Relaxed structures from a DFT study of interstitial H at the threading edge (a-type) dislocation in SiC (P63mc)

They can include metastable forms and reference structures, such as a clean host or a free molecule. Learned potentials proposed many of the starting structures, and made any amorphous part.

The defect in the dipole's cell (C240HSi240, charge -3), relaxed in r2SCAN:
481
Lattice="13.9724 -16.1839 0.0157 16.7774 16.1839 -0.0009 0 0 10.0766" pbc="T T T"
Si 8.99 -8.568 0.009
Si 7.482 -5.967 0.01
Si 10.499 -5.933 0.01
Si 5.958 -3.424 0.004
Si 3.011 -3.269 0.009
Si 8.9 -3.326 0.021
Si 11.848 -3.195 0.011
Si 9.948 -0.523 0.016
Si 12.959 -0.442 0.006
Si 16.016 -0.38 0.011
Si 23.371 -0.293 0.03
Si 7.668 2.073 0.045
Si 19.823 2.548 0.01
Si 22.563 2.516 0.021
Si 9.015 4.898 0.001
Si 24.18 5.048 0.009
Si 18.192 5.112 0.006
Si 21.188 5.178 0.017
Si 19.657 7.72 0.007
Si 22.726 7.682 0.008
Si 18.176 10.342 0.003
Si 21.204 10.25 0.008
Si 4.814 -0.774 0.065
Si 7.125 -0.813 0.124
Si 19.14 -0.253 0.102
C 14.808 -13.958 1.892
C 13.484 -11.267 1.895
C 16.612 -11.301 1.902
C 10.421 -11.245 1.89
C 8.99 -8.592 1.888
C 12.033 -8.602 1.893
C 15.111 -8.583 1.898
C 18.236 -8.564 1.902
C 21.333 -8.54 1.904
C 7.48 -6.001 1.883
C 10.503 -5.965 1.892
C 13.529 -5.905 1.896
C 16.618 -5.845 1.897
C 19.765 -5.707 1.906
C 22.893 -5.731 1.899
C 5.954 -3.454 1.868
C 8.919 -3.37 1.894
C 3.017 -3.269 1.888
C 11.856 -3.228 1.899
C 14.884 -3.17 1.898
C 18.006 -3.051 1.904
C 24.63 -3.082 1.899
C 21.385 -2.839 1.895
C 7.326 -0.793 1.921
C 4.663 -0.692 1.904
C 1.827 -0.493 1.875
C 10.048 -0.549 1.888
C 12.965 -0.458 1.889
C 15.939 -0.398 1.893
C 26.566 -0.415 1.895
C 29.595 -0.445 1.894
C 23.549 -0.323 1.895
C 18.862 -0.147 1.912
C 4.02 2.121 1.87
C 7.547 2.056 1.917
C 10.81 2.222 1.88
C 13.893 2.302 1.88
C 25.504 2.311 1.88
C 28.504 2.255 1.889
C 16.85 2.404 1.864
C 19.767 2.514 1.865
C 22.585 2.453 1.885
C 5.816 4.798 1.891
C 8.986 4.888 1.9
C 12.113 4.981 1.887
C 15.165 5.041 1.882
C 24.185 5.019 1.884
C 18.174 5.089 1.881
C 21.185 5.115 1.886
C 22.72 7.646 1.883
C 10.47 7.68 1.889
C 13.569 7.7 1.885
C 16.62 7.71 1.884
C 19.657 7.687 1.884
C 21.2 10.221 1.881
C 18.179 10.325 1.885
C 12.06 10.384 1.883
C 15.143 10.372 1.884
C 16.817 13.028 1.886
C 13.769 13.057 1.885
Si 13.192 -14.857 2.525
Si 11.911 -12.157 2.524
Si 15.003 -12.178 2.522
Si 10.493 -9.486 2.526
Si 13.559 -9.488 2.525
Si 16.666 -9.487 2.522
Si 19.792 -9.525 2.522
Si 8.994 -6.852 2.528
Si 5.947 -6.816 2.527
Si 12.026 -6.834 2.527
Si 15.093 -6.782 2.523
Si 18.22 -6.704 2.522
Si 21.325 -6.669 2.522
Si 7.454 -4.276 2.527
Si 4.456 -4.236 2.526
Si 10.421 -4.21 2.533
Si 13.409 -4.118 2.525
Si 16.509 -4.032 2.523
Si 26.142 -4.013 2.527
Si 22.955 -3.878 2.522
Si 19.729 -3.794 2.531
Si 5.993 -1.734 2.543
Si 3.187 -1.507 2.538
Si 11.569 -1.438 2.524
Si 14.539 -1.376 2.516
Si 17.615 -1.252 2.516
Si 24.954 -1.306 2.521
Si 28.02 -1.348 2.526
Si 5.47 0.984 2.527
Si 9.338 1.178 2.516
Si 2.315 1.263 2.513
Si 12.458 1.32 2.514
Si 15.478 1.388 2.51
Si 23.951 1.446 2.516
Si 26.925 1.357 2.524
Si 18.386 1.524 2.491
Si 4.187 3.917 2.503
Si 7.434 3.858 2.52
Si 10.605 4.018 2.508
Si 13.69 4.089 2.513
Si 25.644 4.074 2.521
Si 16.704 4.156 2.511
Si 19.699 4.229 2.526
Si 22.65 4.179 2.531
Si 8.93 6.715 2.513
Si 12.038 6.78 2.513
Si 15.106 6.808 2.517
Si 18.14 6.827 2.522
Si 21.184 6.83 2.528
Si 24.226 6.755 2.525
Si 19.672 9.414 2.525
Si 10.475 9.503 2.51
Si 13.59 9.482 2.514
Si 16.646 9.465 2.52
Si 15.262 12.144 2.516
Si 18.271 12.076 2.523
Si 17.065 14.805 2.515
Si 8.739 -1.619 2.552
Si 21.808 -0.916 2.559
Si 21.137 1.475 2.594
C 13.209 -14.865 4.423
C 11.927 -12.165 4.42
C 15.011 -12.178 4.422
C 10.499 -9.496 4.417
C 13.565 -9.492 4.421
C 16.669 -9.487 4.424
C 19.795 -9.541 4.43
C 8.996 -6.864 4.411
C 5.946 -6.823 4.407
C 12.025 -6.845 4.419
C 15.091 -6.788 4.424
C 18.221 -6.715 4.43
C 21.329 -6.686 4.431
C 7.455 -4.303 4.4
C 4.462 -4.247 4.396
C 10.414 -4.232 4.415
C 13.396 -4.136 4.42
C 16.499 -4.04 4.428
C 26.167 -4.023 4.429
C 22.992 -3.945 4.436
C 19.74 -3.814 4.438
C 6.006 -1.765 4.361
C 8.752 -1.672 4.421
C 3.203 -1.543 4.407
C 11.558 -1.474 4.416
C 14.513 -1.401 4.413
C 28.056 -1.362 4.421
C 17.573 -1.282 4.411
C 24.996 -1.32 4.416
C 21.914 -1.21 4.427
C 5.261 1.002 4.37
C 9.476 1.204 4.4
C 2.287 1.271 4.417
C 12.457 1.309 4.416
C 26.955 1.346 4.418
C 15.434 1.378 4.414
C 23.973 1.419 4.409
C 18.296 1.612 4.393
C 21.089 1.624 4.412
C 7.425 3.797 4.417
C 4.178 3.925 4.408
C 10.608 4.019 4.411
C 13.675 4.08 4.413
C 25.657 4.061 4.417
C 16.676 4.171 4.409
C 22.662 4.192 4.41
C 19.664 4.28 4.404
C 8.924 6.696 4.415
C 12.039 6.775 4.413
C 15.098 6.809 4.411
C 18.127 6.841 4.406
C 21.182 6.835 4.406
C 24.231 6.754 4.412
C 19.673 9.412 4.404
C 10.485 9.48 4.416
C 13.598 9.477 4.412
C 16.648 9.463 4.407
C 15.282 12.134 4.408
C 18.281 12.062 4.403
C 17.095 14.786 4.409
H 21.165 -0.515 4.841
Si 14.809 -13.967 5.045
Si 10.428 -11.256 5.045
Si 13.496 -11.274 5.042
Si 16.624 -11.311 5.035
Si 8.991 -8.595 5.046
Si 12.033 -8.606 5.045
Si 15.115 -8.589 5.041
Si 18.242 -8.584 5.039
Si 21.332 -8.567 5.039
Si 7.476 -6.002 5.047
Si 10.491 -5.965 5.047
Si 13.519 -5.911 5.044
Si 16.614 -5.848 5.042
Si 22.912 -5.767 5.041
Si 19.765 -5.728 5.037
Si 5.976 -3.431 5.046
Si 3.043 -3.276 5.036
Si 11.825 -3.239 5.044
Si 14.856 -3.173 5.041
Si 24.658 -3.084 5.044
Si 17.997 -3.044 5.046
Si 21.456 -2.948 5.048
Si 4.749 -0.684 5.001
Si 1.893 -0.501 5.05
Si 12.916 -0.468 5.046
Si 15.896 -0.388 5.045
Si 26.6 -0.425 5.042
Si 23.547 -0.336 5.026
Si 18.762 -0.035 5.03
Si 7.673 1.708 5.043
Si 3.985 2.102 5.014
Si 10.847 2.218 5.026
Si 28.519 2.243 5.045
Si 13.878 2.284 5.04
Si 25.503 2.289 5.047
Si 22.564 2.426 5.032
Si 19.726 2.547 5.037
Si 5.833 4.74 5.02
Si 8.96 4.817 5.02
Si 12.101 4.969 5.031
Si 15.149 5.036 5.037
Si 24.187 5.013 5.045
Si 18.154 5.104 5.041
Si 21.179 5.107 5.036
Si 22.719 7.643 5.044
Si 10.467 7.65 5.028
Si 13.567 7.694 5.034
Si 16.616 7.712 5.038
Si 19.658 7.687 5.041
Si 21.209 10.229 5.043
Si 18.19 10.322 5.038
Si 12.069 10.375 5.032
Si 15.154 10.369 5.035
Si 16.849 13.022 5.034
Si 13.801 13.054 5.031
Si 8.889 -3.368 5.051
Si 7.307 -0.711 5.072
Si 9.993 -0.563 5.05
Si 29.643 -0.453 5.051
Si 16.803 2.418 5.052
C 14.832 -13.963 6.939
C 13.491 -11.264 6.933
C 16.614 -11.304 6.932
C 10.43 -11.242 6.931
C 9 -8.575 6.927
C 12.033 -8.591 6.932
C 15.111 -8.582 6.935
C 18.236 -8.581 6.939
C 21.334 -8.556 6.941
C 7.482 -5.991 6.922
C 10.49 -5.941 6.93
C 13.521 -5.895 6.934
C 16.617 -5.848 6.94
C 19.756 -5.738 6.94
C 22.883 -5.736 6.945
C 5.945 -3.492 6.908
C 3.03 -3.283 6.908
C 8.862 -3.339 6.923
C 11.817 -3.217 6.93
C 14.865 -3.164 6.933
C 18.006 -3.066 6.942
C 24.605 -3.067 6.942
C 5.092 -0.794 6.894
C 6.745 -0.829 6.943
C 2.011 -0.51 6.935
C 9.815 -0.55 6.942
C 12.88 -0.466 6.933
C 29.666 -0.45 6.939
C 15.911 -0.406 6.928
C 26.599 -0.419 6.933
C 18.937 -0.298 6.872
C 23.56 -0.335 6.91
C 4.06 2.115 6.927
C 7.62 2.06 6.945
C 10.83 2.231 6.929
C 13.893 2.298 6.93
C 25.511 2.305 6.932
C 28.524 2.252 6.934
C 16.868 2.375 6.934
C 22.627 2.538 6.902
C 19.74 2.58 6.91
C 5.83 4.776 6.924
C 9 4.886 6.919
C 12.119 4.989 6.924
C 15.169 5.039 6.926
C 18.162 5.12 6.921
C 24.202 5.053 6.925
C 21.183 5.168 6.907
C 10.471 7.679 6.925
C 13.571 7.707 6.925
C 16.617 7.727 6.922
C 19.651 7.71 6.917
C 22.723 7.672 6.921
C 21.196 10.227 6.917
C 18.181 10.335 6.918
C 12.056 10.394 6.926
C 15.147 10.384 6.923
C 16.841 13.032 6.919
C 13.778 13.064 6.921
C 21.324 -2.87 6.951
Si 4.572 -2.487 7.549
Si 5.851 2.889 7.54
Si 9.132 3.066 7.548
Si 7.39 5.751 7.545
Si 10.52 5.85 7.548
Si 8.903 8.59 7.549
Si 16.501 -13.112 7.565
Si 13.337 -13.044 7.566
Si 11.98 -10.362 7.564
Si 15.075 -10.386 7.561
Si 18.23 -10.447 7.558
Si 8.954 -10.31 7.567
Si 7.485 -7.702 7.567
Si 10.514 -7.694 7.567
Si 13.563 -7.684 7.563
Si 16.663 -7.672 7.561
Si 19.779 -7.615 7.56
Si 5.955 -5.164 7.565
Si 8.956 -5.076 7.569
Si 11.963 -4.997 7.564
Si 15.024 -4.962 7.562
Si 18.137 -4.882 7.561
Si 24.49 -4.866 7.563
Si 21.314 -4.767 7.567
Si 7.322 -2.514 7.567
Si 10.237 -2.321 7.565
Si 13.255 -2.253 7.561
Si 16.331 -2.192 7.562
Si 26.256 -2.191 7.564
Si 19.508 -2.053 7.552
Si 23.082 -2.078 7.566
Si 3.74 0.333 7.558
Si 8.06 0.312 7.605
Si 0.548 0.447 7.556
Si 11.234 0.451 7.566
Si 14.296 0.517 7.567
Si 25.159 0.54 7.565
Si 28.202 0.482 7.567
Si 17.295 0.606 7.567
Si 22.329 0.841 7.55
Si 20.111 0.894 7.555
Si 12.294 3.192 7.559
Si 27.06 3.177 7.566
Si 15.327 3.262 7.567
Si 24.117 3.321 7.567
Si 18.259 3.388 7.57
Si 21.194 3.471 7.56
Si 13.619 5.92 7.556
Si 16.648 5.975 7.561
Si 19.664 5.993 7.563
Si 22.712 5.957 7.566
Si 21.19 8.518 7.563
Si 12.021 8.593 7.551
Si 15.101 8.613 7.556
Si 18.146 8.594 7.559
Si 19.728 11.164 7.558
Si 13.634 11.285 7.552
Si 16.705 11.264 7.555
Si 18.42 13.904 7.554
Si 15.378 13.961 7.551
C 7.488 -7.692 9.448
C 5.959 -5.145 9.442
C 4.52 -2.484 9.432
C 7.402 -2.515 9.441
C 3.551 0.365 9.433
C 11.351 0.474 9.45
C 17.439 0.615 9.442
C 22.044 0.839 9.445
C 20.406 0.871 9.442
C 15.369 3.28 9.445
C 24.088 3.321 9.441
C 18.304 3.387 9.436
C 21.203 3.515 9.427
C 13.635 5.933 9.449
C 16.663 5.979 9.446
C 19.668 6.009 9.443
C 22.716 5.974 9.443
C 21.194 8.527 9.445
C 15.101 8.62 9.449
C 18.142 8.6 9.447
C 19.712 11.166 9.448
C 13.618 11.293 9.448
C 16.688 11.273 9.449
C 18.37 13.915 9.447
C 15.332 13.969 9.447
C 14.427 -15.724 9.457
C 16.462 -13.095 9.463
C 13.302 -13.032 9.459
C 11.967 -10.354 9.456
C 15.061 -10.376 9.463
C 18.224 -10.438 9.468
C 8.944 -10.306 9.45
C 10.518 -7.692 9.455
C 13.564 -7.676 9.46
C 16.664 -7.664 9.464
C 19.776 -7.6 9.469
C 22.877 -7.582 9.469
C 8.98 -5.076 9.454
C 11.983 -4.987 9.46
C 15.042 -4.95 9.461
C 18.148 -4.871 9.465
C 24.479 -4.859 9.464
C 21.314 -4.763 9.473
C 10.301 -2.306 9.457
C 13.311 -2.238 9.46
C 16.383 -2.179 9.463
C 26.213 -2.184 9.464
C 19.569 -2.05 9.479
C 23.036 -2.082 9.468
C 8.306 0.363 9.458
C 14.39 0.535 9.454
C 28.127 0.492 9.458
C 25.044 0.554 9.456
C 5.835 2.87 9.456
C 9.174 3.1 9.461
C 12.335 3.215 9.452
C 27.029 3.191 9.45
C 7.39 5.766 9.456
C 10.535 5.872 9.454
C 12.022 8.605 9.45
Si 14.798 -13.957 10.081
Si 13.473 -11.259 10.082
Si 16.601 -11.302 10.082
Si 10.411 -11.233 10.083
Si 12.029 -8.584 10.083
Si 15.108 -8.576 10.08
Si 18.234 -8.577 10.08
Si 21.333 -8.55 10.082
Si 13.529 -5.881 10.082
Si 16.624 -5.835 10.078
Si 19.755 -5.734 10.084
Si 22.88 -5.731 10.079
Si 14.896 -3.142 10.083
Si 24.578 -3.051 10.082
Si 18.036 -3.042 10.083
Si 21.318 -2.882 10.081
Si 1.906 -0.492 10.068
Si 26.509 -0.402 10.087
Si 29.597 -0.438 10.085
Si 4.023 2.109 10.067
Si 10.864 2.242 10.074
Si 13.942 2.312 10.075
Si 25.461 2.318 10.08
Si 28.481 2.26 10.081
Si 16.934 2.381 10.07
Si 5.829 4.771 10.067
Si 12.136 4.996 10.072
Si 15.191 5.046 10.075
Si 10.476 7.686 10.069
Si 13.575 7.713 10.072
Si 16.625 7.726 10.078
Si 12.047 10.404 10.067
Si 15.139 10.391 10.073
Si 16.814 13.046 10.076
Si 13.749 13.077 10.071

The defect in the perfect supercell (C240HSi240, charge +1), relaxed in r2SCAN:
481
Lattice="15.3883 -15.992 0 15.3883 15.992 0 0 0 10.0766" pbc="T T T"
Si 16.93 -13.312 0
Si 12.311 -10.657 0.001
Si 15.39 -10.651 0.001
Si 18.469 -10.655 -0.001
Si 10.772 -7.994 -0.001
Si 13.85 -7.992 0
Si 16.928 -7.991 0
Si 20.006 -7.993 -0.001
Si 15.388 -5.328 -0.001
Si 18.466 -5.329 0
Si 21.543 -5.33 0
Si 24.618 -5.334 0
Si 16.927 -2.664 -0.001
Si 20.003 -2.665 0
Si 23.079 -2.667 0
Si 26.153 -2.672 0.001
Si 18.465 0 -0.001
Si 21.542 0 0
Si 24.617 -0.002 0.002
Si 20.005 2.665 0
Si 23.081 2.666 0.001
Si 26.159 2.666 0.004
Si 21.544 5.33 -0.001
Si 24.621 5.331 0.001
Si 7.694 7.996 -0.001
Si 12.307 10.655 -0.001
Si 13.838 13.317 0
H 29.97 0.461 1.242
C 13.856 -13.327 1.895
C 16.932 -13.32 1.891
C 12.31 -10.66 1.889
C 15.389 -10.658 1.89
C 18.469 -10.657 1.888
C 7.694 -7.996 1.887
C 10.771 -7.996 1.888
C 13.849 -7.995 1.889
C 16.928 -7.994 1.889
C 20.006 -7.994 1.888
C 6.154 -5.33 1.884
C 9.232 -5.33 1.886
C 12.31 -5.33 1.887
C 15.388 -5.33 1.888
C 18.466 -5.33 1.888
C 21.544 -5.33 1.888
C 24.621 -5.332 1.889
C 4.614 -2.664 1.88
C 7.693 -2.665 1.884
C 10.771 -2.665 1.886
C 13.849 -2.665 1.887
C 16.927 -2.665 1.888
C 20.005 -2.665 1.888
C 23.082 -2.665 1.889
C 26.159 -2.667 1.89
C 3.068 0.007 1.874
C 6.152 0.001 1.882
C 9.232 0 1.885
C 12.31 0 1.887
C 15.388 0 1.887
C 18.466 0 1.888
C 21.544 0 1.889
C 24.62 0 1.89
C 27.703 -0.006 1.896
C 30.727 0.029 1.932
C 4.618 2.666 1.885
C 7.695 2.665 1.886
C 10.772 2.665 1.886
C 13.85 2.665 1.887
C 16.928 2.665 1.887
C 20.006 2.665 1.888
C 23.084 2.665 1.889
C 26.163 2.664 1.893
C 6.157 5.331 1.887
C 9.233 5.33 1.887
C 12.311 5.33 1.887
C 15.389 5.33 1.887
C 18.466 5.33 1.887
C 21.544 5.331 1.888
C 24.622 5.33 1.889
C 7.694 7.996 1.888
C 10.772 7.994 1.887
C 13.85 7.994 1.887
C 16.927 7.995 1.886
C 20.004 7.997 1.886
C 12.309 10.656 1.888
C 15.388 10.659 1.885
C 18.463 10.663 1.883
C 13.846 13.319 1.891
C 16.917 13.331 1.874
Si 13.847 -11.537 2.522
Si 16.933 -11.532 2.522
Si 9.233 -8.883 2.519
Si 12.31 -8.88 2.52
Si 15.389 -8.877 2.52
Si 18.468 -8.878 2.52
Si 21.544 -8.883 2.519
Si 7.695 -6.219 2.517
Si 10.772 -6.217 2.518
Si 13.849 -6.216 2.519
Si 16.927 -6.215 2.52
Si 20.005 -6.217 2.52
Si 23.08 -6.22 2.52
Si 6.158 -3.555 2.514
Si 9.234 -3.554 2.517
Si 12.311 -3.553 2.518
Si 15.388 -3.552 2.519
Si 18.465 -3.552 2.519
Si 21.541 -3.554 2.52
Si 24.616 -3.557 2.521
Si 1.561 -0.901 2.494
Si 4.62 -0.891 2.513
Si 7.696 -0.889 2.515
Si 10.773 -0.889 2.517
Si 13.85 -0.888 2.518
Si 16.927 -0.888 2.519
Si 20.003 -0.888 2.52
Si 23.078 -0.889 2.521
Si 26.148 -0.892 2.522
Si 3.086 1.786 2.519
Si 6.159 1.778 2.517
Si 9.235 1.777 2.517
Si 12.312 1.776 2.518
Si 15.389 1.776 2.518
Si 18.466 1.777 2.519
Si 21.542 1.777 2.52
Si 24.618 1.778 2.522
Si 27.694 1.78 2.531
Si 4.62 4.446 2.518
Si 7.696 4.442 2.518
Si 10.773 4.441 2.518
Si 13.85 4.44 2.518
Si 16.927 4.441 2.518
Si 20.005 4.442 2.519
Si 23.081 4.443 2.52
Si 26.158 4.445 2.522
Si 9.232 7.106 2.519
Si 12.31 7.104 2.518
Si 15.389 7.104 2.518
Si 18.467 7.106 2.518
Si 21.544 7.108 2.518
Si 10.768 9.767 2.52
Si 13.848 9.766 2.518
Si 16.928 9.768 2.517
Si 20.006 9.772 2.516
Si 12.299 12.424 2.522
Si 15.385 12.426 2.519
Si 18.47 12.436 2.513
Si 15.406 -14.142 2.581
Si 29.183 -0.94 2.582
C 15.39 -14.203 4.443
C 13.849 -11.546 4.416
C 16.929 -11.545 4.415
C 9.233 -8.884 4.414
C 12.31 -8.883 4.415
C 15.389 -8.882 4.415
C 18.467 -8.882 4.414
C 21.544 -8.884 4.413
C 7.694 -6.219 4.412
C 10.771 -6.219 4.413
C 13.849 -6.218 4.414
C 16.927 -6.218 4.414
C 20.005 -6.218 4.414
C 23.082 -6.219 4.414
C 6.154 -3.553 4.409
C 9.232 -3.554 4.411
C 12.31 -3.553 4.413
C 15.388 -3.553 4.413
C 18.466 -3.553 4.414
C 21.543 -3.554 4.414
C 24.62 -3.555 4.415
C 1.523 -0.88 4.383
C 4.613 -0.888 4.405
C 7.693 -0.888 4.41
C 10.771 -0.888 4.412
C 13.849 -0.888 4.413
C 16.927 -0.888 4.413
C 20.005 -0.888 4.414
C 23.082 -0.889 4.415
C 26.157 -0.889 4.417
C 29.228 -0.896 4.443
C 3.078 1.781 4.411
C 6.155 1.777 4.411
C 9.233 1.777 4.412
C 12.311 1.777 4.412
C 15.389 1.777 4.413
C 18.466 1.777 4.414
C 21.544 1.777 4.415
C 24.622 1.777 4.417
C 27.7 1.776 4.422
C 4.617 4.444 4.413
C 7.694 4.442 4.412
C 10.772 4.442 4.412
C 13.85 4.442 4.413
C 16.928 4.442 4.413
C 20.005 4.442 4.413
C 23.083 4.443 4.415
C 26.16 4.443 4.416
C 9.232 7.107 4.413
C 12.31 7.106 4.413
C 15.388 7.107 4.412
C 18.466 7.107 4.412
C 21.544 7.108 4.412
C 10.77 9.771 4.414
C 13.848 9.771 4.412
C 16.927 9.772 4.411
C 20.004 9.774 4.41
C 12.307 12.434 4.415
C 15.385 12.436 4.411
C 18.463 12.44 4.405
Si 15.384 -15.989 5.038
Si 13.841 -13.314 5.049
Si 16.939 -13.312 5.046
Si 12.307 -10.656 5.04
Si 15.389 -10.654 5.039
Si 18.471 -10.655 5.039
Si 7.693 -7.996 5.037
Si 10.77 -7.994 5.038
Si 13.849 -7.992 5.039
Si 16.928 -7.992 5.038
Si 20.007 -7.993 5.038
Si 6.156 -5.331 5.034
Si 9.233 -5.33 5.036
Si 12.31 -5.329 5.037
Si 15.388 -5.328 5.038
Si 18.466 -5.329 5.038
Si 21.543 -5.33 5.038
Si 24.619 -5.333 5.038
Si 4.618 -2.667 5.03
Si 7.695 -2.666 5.034
Si 10.772 -2.665 5.036
Si 13.85 -2.664 5.037
Si 16.927 -2.664 5.038
Si 20.003 -2.665 5.038
Si 23.079 -2.666 5.039
Si 26.154 -2.669 5.04
Si 3.08 0.004 5.021
Si 6.158 0.001 5.032
Si 9.235 0 5.035
Si 12.311 0 5.036
Si 15.388 0 5.037
Si 18.465 0 5.038
Si 21.541 0.001 5.039
Si 24.615 0.001 5.041
Si 27.684 0.002 5.049
Si 4.623 2.67 5.035
Si 7.698 2.666 5.035
Si 10.773 2.665 5.036
Si 13.85 2.664 5.037
Si 16.927 2.665 5.037
Si 20.004 2.665 5.038
Si 23.08 2.667 5.039
Si 26.155 2.669 5.042
Si 6.159 5.333 5.037
Si 9.234 5.33 5.037
Si 12.311 5.328 5.037
Si 15.389 5.328 5.037
Si 18.466 5.329 5.037
Si 21.542 5.331 5.037
Si 24.619 5.333 5.039
Si 7.695 7.996 5.037
Si 10.771 7.992 5.037
Si 13.849 7.991 5.037
Si 16.927 7.992 5.036
Si 20.005 7.995 5.035
Si 12.308 10.654 5.038
Si 15.387 10.653 5.035
Si 18.466 10.658 5.032
Si 13.843 13.309 5.046
Si 16.925 13.322 5.022
C 13.849 -13.322 6.933
C 16.932 -13.319 6.929
C 12.311 -10.661 6.929
C 15.389 -10.659 6.928
C 18.468 -10.659 6.927
C 7.694 -7.996 6.925
C 10.772 -7.996 6.926
C 13.85 -7.995 6.927
C 16.928 -7.995 6.927
C 20.006 -7.995 6.926
C 6.156 -5.331 6.923
C 9.233 -5.331 6.924
C 12.311 -5.33 6.926
C 15.388 -5.33 6.926
C 18.466 -5.33 6.926
C 21.544 -5.33 6.927
C 24.621 -5.331 6.927
C 4.617 -2.666 6.919
C 7.694 -2.666 6.922
C 10.772 -2.666 6.924
C 13.849 -2.665 6.926
C 16.927 -2.665 6.926
C 20.005 -2.665 6.927
C 23.082 -2.665 6.927
C 26.159 -2.667 6.928
C 0.003 -0.002 6.928
C 3.08 -0.002 6.911
C 6.156 -0.001 6.92
C 9.233 -0.001 6.923
C 12.311 0 6.925
C 15.388 0 6.926
C 18.466 0 6.926
C 21.544 0 6.927
C 24.621 0 6.93
C 27.695 -0.001 6.933
C 4.618 2.667 6.924
C 7.695 2.665 6.924
C 10.772 2.665 6.925
C 13.85 2.665 6.925
C 16.928 2.665 6.926
C 20.005 2.665 6.926
C 23.083 2.665 6.928
C 26.16 2.666 6.931
C 6.156 5.331 6.925
C 9.233 5.33 6.925
C 12.311 5.33 6.925
C 15.389 5.33 6.925
C 18.466 5.33 6.925
C 21.544 5.331 6.926
C 24.622 5.331 6.928
C 7.694 7.996 6.926
C 10.771 7.995 6.926
C 13.849 7.994 6.925
C 16.927 7.995 6.924
C 20.005 7.996 6.924
C 12.31 10.659 6.927
C 15.388 10.659 6.924
C 18.467 10.661 6.921
C 13.846 13.319 6.929
C 16.93 13.326 6.911
Si 3.083 -1.78 7.544
Si 1.556 0.897 7.529
Si 4.624 0.89 7.548
Si 29.229 0.894 7.54
Si 16.929 11.542 7.548
Si 15.389 14.196 7.529
Si 12.306 -12.433 7.562
Si 15.39 -12.43 7.558
Si 18.474 -12.431 7.559
Si 10.77 -9.77 7.558
Si 13.849 -9.768 7.559
Si 16.93 -9.768 7.558
Si 20.009 -9.769 7.557
Si 9.233 -7.107 7.556
Si 12.31 -7.105 7.558
Si 15.389 -7.105 7.558
Si 18.467 -7.105 7.558
Si 21.545 -7.106 7.558
Si 4.619 -4.445 7.552
Si 7.696 -4.443 7.554
Si 10.772 -4.442 7.556
Si 13.85 -4.441 7.557
Si 16.927 -4.441 7.558
Si 20.005 -4.441 7.558
Si 23.081 -4.443 7.558
Si 26.157 -4.447 7.558
Si 6.159 -1.778 7.551
Si 9.235 -1.777 7.554
Si 12.311 -1.777 7.556
Si 15.388 -1.776 7.557
Si 18.465 -1.776 7.558
Si 21.542 -1.777 7.558
Si 24.617 -1.778 7.559
Si 27.693 -1.782 7.558
Si 7.698 0.889 7.553
Si 10.773 0.888 7.556
Si 13.85 0.888 7.556
Si 16.927 0.888 7.557
Si 20.003 0.889 7.558
Si 23.079 0.889 7.559
Si 26.153 0.891 7.562
Si 6.16 3.556 7.555
Si 9.235 3.554 7.556
Si 12.312 3.552 7.556
Si 15.389 3.552 7.557
Si 18.465 3.553 7.557
Si 21.542 3.554 7.558
Si 24.618 3.556 7.56
Si 7.696 6.22 7.557
Si 10.773 6.217 7.557
Si 13.85 6.216 7.556
Si 16.927 6.216 7.556
Si 20.005 6.218 7.556
Si 23.081 6.22 7.557
Si 9.233 8.883 7.557
Si 12.31 8.879 7.557
Si 15.389 8.878 7.555
Si 18.467 8.881 7.554
Si 21.544 8.883 7.555
Si 13.847 11.539 7.559
C 4.617 -4.443 9.447
C 7.694 -4.443 9.449
C 3.079 -1.778 9.441
C 6.156 -1.777 9.446
C 9.233 -1.777 9.449
C 1.565 0.897 9.435
C 4.621 0.89 9.444
C 7.696 0.889 9.448
C 10.772 0.888 9.45
C 29.25 0.882 9.447
C 6.157 3.554 9.45
C 15.388 8.883 9.45
C 18.466 8.883 9.449
C 21.544 8.884 9.45
C 16.929 11.545 9.444
C 15.394 14.189 9.435
C 12.314 -12.441 9.457
C 15.392 -12.435 9.453
C 18.468 -12.437 9.454
C 10.773 -9.774 9.453
C 13.85 -9.772 9.453
C 16.929 -9.771 9.453
C 20.006 -9.772 9.452
C 9.233 -7.108 9.451
C 12.311 -7.107 9.452
C 15.389 -7.107 9.452
C 18.467 -7.107 9.452
C 21.544 -7.107 9.452
C 10.772 -4.442 9.45
C 13.85 -4.442 9.451
C 16.927 -4.442 9.452
C 20.005 -4.442 9.452
C 23.083 -4.442 9.453
C 26.16 -4.444 9.453
C 12.311 -1.777 9.451
C 15.388 -1.777 9.451
C 18.466 -1.777 9.452
C 21.544 -1.777 9.453
C 24.622 -1.777 9.454
C 27.699 -1.782 9.453
C 13.85 0.888 9.451
C 16.928 0.888 9.452
C 20.006 0.888 9.452
C 23.084 0.888 9.454
C 26.165 0.887 9.458
C 9.234 3.553 9.45
C 12.311 3.553 9.451
C 15.389 3.553 9.451
C 18.467 3.553 9.451
C 21.545 3.553 9.453
C 24.624 3.553 9.455
C 7.695 6.219 9.451
C 10.772 6.218 9.451
C 13.85 6.218 9.451
C 16.928 6.218 9.451
C 20.006 6.218 9.451
C 23.083 6.218 9.452
C 9.233 8.884 9.452
C 12.311 8.882 9.451
C 13.85 11.548 9.454
Si 0.052 -0.03 9.881
Si 13.856 -13.312 10.074
Si 7.695 -7.996 10.075
Si 6.158 -5.333 10.072
Si 9.235 -5.331 10.074
Si 12.311 -5.329 10.075
Si 4.624 -2.67 10.068
Si 7.697 -2.667 10.072
Si 10.773 -2.665 10.074
Si 13.85 -2.665 10.075
Si 3.1 -0.005 10.063
Si 6.162 -0.001 10.07
Si 9.236 -0.001 10.073
Si 12.312 0 10.074
Si 15.389 0 10.075
Si 27.689 -0.013 10.075
Si 4.622 2.668 10.073
Si 7.697 2.666 10.074
Si 10.773 2.664 10.074
Si 13.85 2.664 10.075
Si 16.927 2.664 10.075
Si 6.158 5.332 10.075
Si 9.234 5.33 10.075
Si 12.311 5.329 10.075
Si 15.389 5.329 10.075
Si 18.466 5.329 10.075
Si 10.771 7.993 10.075
Si 13.849 7.992 10.075
Si 16.928 7.992 10.074
Si 20.006 7.994 10.074
Si 15.389 10.654 10.073
Si 18.47 10.655 10.07
Si 16.942 13.31 10.063
